Relaxed surfaces of LiMg2 (P-3m1)

Miller indices refer to the conventional cell with roughly a = 3.1 Å, c = 15.2 Å. A slab's termination, or an adsorbate's site, needn't be the most stable one. Unless it was free, the lattice is the bulk crystal's, which may come from another functional.

A (0001) slab (2 Li and 4 Mg atoms), relaxed in r2SCAN:
6
Lattice="3.1603 0 0 -1.5802 2.7369 0 0 0 27.0548" pbc="T T F"
Li 0 1.825 7.223
Mg 1.58 0.912 9.649
Mg 0 1.825 12.246
Mg 1.58 0.912 14.809
Mg 0 1.825 17.406
Li 1.58 0.912 19.832

A (0001) slab with Cl added as an adsorbate (1 Cl, 8 Li and 16 Mg atoms), relaxed in r2SCAN with the first 12 atoms held:
25
Lattice="6.3207 0 0 -3.1603 5.4739 0 0 0 27.0548" pbc="T T F"
Li 0 1.825 5.973
Li 3.16 1.825 5.973
Li -1.58 4.562 5.973
Li 1.58 4.562 5.973
Mg 1.58 0.912 8.399
Mg 4.741 0.912 8.399
Mg 0 3.649 8.399
Mg 3.16 3.649 8.399
Mg 0 1.825 10.996
Mg 3.16 1.825 10.996
Mg -1.58 4.562 10.996
Mg 1.58 4.562 10.996
Mg 1.587 0.908 13.547
Mg 4.734 0.908 13.547
Mg 0 3.657 13.547
Mg 3.16 3.649 13.578
Mg 0 1.825 16.011
Mg 3.16 1.823 16.167
Mg -1.579 4.563 16.167
Mg 1.579 4.563 16.167
Li 3.16 3.649 18.511
Li 1.498 0.96 18.578
Li 4.823 0.96 18.578
Li 0 3.554 18.578
Cl 0 1.825 20.089

A (0001) slab with Cl added as an adsorbate (1 Cl, 8 Li and 16 Mg atoms), relaxed in r2SCAN with the first 12 atoms held:
25
Lattice="6.3207 0 0 -3.1603 5.4739 0 0 0 27.0548" pbc="T T F"
Li 0 1.825 5.973
Li 3.16 1.825 5.973
Li -1.58 4.562 5.973
Li 1.58 4.562 5.973
Mg 1.58 0.912 8.399
Mg 4.741 0.912 8.399
Mg 0 3.649 8.399
Mg 3.16 3.649 8.399
Mg 0 1.825 10.996
Mg 3.16 1.825 10.996
Mg -1.58 4.562 10.996
Mg 1.58 4.562 10.996
Mg 0 3.649 13.541
Mg 1.586 0.916 13.558
Mg 4.734 0.916 13.558
Mg 3.16 3.642 13.558
Mg 0 1.818 16.071
Mg -1.586 4.565 16.071
Mg 1.586 4.565 16.071
Mg 3.16 1.825 16.287
Li 0 3.649 18.379
Li 1.491 0.861 18.622
Li 4.83 0.861 18.622
Li 3.16 3.753 18.622
Cl 0 0 20.14

A (0001) slab with OH added as an adsorbate (1 H, 8 Li, 16 Mg and 1 O atoms), relaxed in r2SCAN with the first 12 atoms held:
26
Lattice="6.3207 0 0 -3.1603 5.4739 0 0 0 27.0548" pbc="T T F"
Li 0 1.825 5.973
Li 3.16 1.825 5.973
Li -1.58 4.562 5.973
Li 1.58 4.562 5.973
Mg 1.58 0.912 8.399
Mg 4.741 0.912 8.399
Mg 0 3.649 8.399
Mg 3.16 3.649 8.399
Mg 0 1.825 10.996
Mg 3.16 1.825 10.996
Mg -1.58 4.562 10.996
Mg 1.58 4.562 10.996
Mg 0 3.649 13.534
Mg 1.587 0.916 13.566
Mg 4.734 0.916 13.566
Mg 3.16 3.642 13.566
Mg 0 1.817 16.069
Mg -1.587 4.565 16.069
Mg 1.587 4.565 16.069
Mg 3.16 1.825 16.394
Li 0 3.649 18.373
Li 1.403 0.81 18.784
Li 4.918 0.81 18.784
Li 3.16 3.854 18.784
O 0 0 19.674
H 0 0 20.633

A (0001) slab with OH added as an adsorbate (1 H, 8 Li, 16 Mg and 1 O atoms), relaxed in r2SCAN with the first 12 atoms held:
26
Lattice="6.3207 0 0 -3.1603 5.4739 0 0 0 27.0548" pbc="T T F"
Li 0 1.825 5.973
Li 3.16 1.825 5.973
Li -1.58 4.562 5.973
Li 1.58 4.562 5.973
Mg 1.58 0.912 8.399
Mg 4.741 0.912 8.399
Mg 0 3.649 8.399
Mg 3.16 3.649 8.399
Mg 0 1.825 10.996
Mg 3.16 1.825 10.996
Mg -1.58 4.562 10.996
Mg 1.58 4.562 10.996
Mg 1.587 0.909 13.549
Mg 4.734 0.909 13.549
Mg 0 3.657 13.549
Mg 3.16 3.649 13.585
Mg 0 1.825 16.009
Mg 3.16 1.817 16.179
Mg -1.573 4.565 16.179
Mg 1.573 4.565 16.179
Li 3.16 3.649 18.515
Li 1.413 1.009 18.711
Li 4.908 1.009 18.711
Li 0 3.456 18.711
O 0 1.825 19.588
H 0 1.825 20.547

A (0001) slab with OH added as an adsorbate (1 H, 8 Li, 16 Mg and 1 O atoms), relaxed in r2SCAN with the first 12 atoms held:
26
Lattice="6.3207 0 0 -3.1603 5.4739 0 0 0 27.0548" pbc="T T F"
Li 0 1.825 5.973
Li 3.16 1.825 5.973
Li -1.58 4.562 5.973
Li 1.58 4.562 5.973
Mg 1.58 0.912 8.399
Mg 4.741 0.912 8.399
Mg 0 3.649 8.399
Mg 3.16 3.649 8.399
Mg 0 1.825 10.996
Mg 3.16 1.825 10.996
Mg -1.58 4.562 10.996
Mg 1.58 4.562 10.996
Mg 1.577 0.905 13.537
Mg 4.744 0.905 13.537
Mg 0 3.673 13.589
Mg 3.16 3.661 13.583
Mg 3.16 1.792 16.005
Mg 0 1.842 16.059
Mg -1.595 4.555 16.267
Mg 1.595 4.555 16.267
Li 1.46 1.544 18.61
Li 4.861 1.544 18.61
Li 3.16 3.525 18.795
Li 0 5.079 18.877
O 3.16 1.576 19.44
H 3.16 1.608 20.402
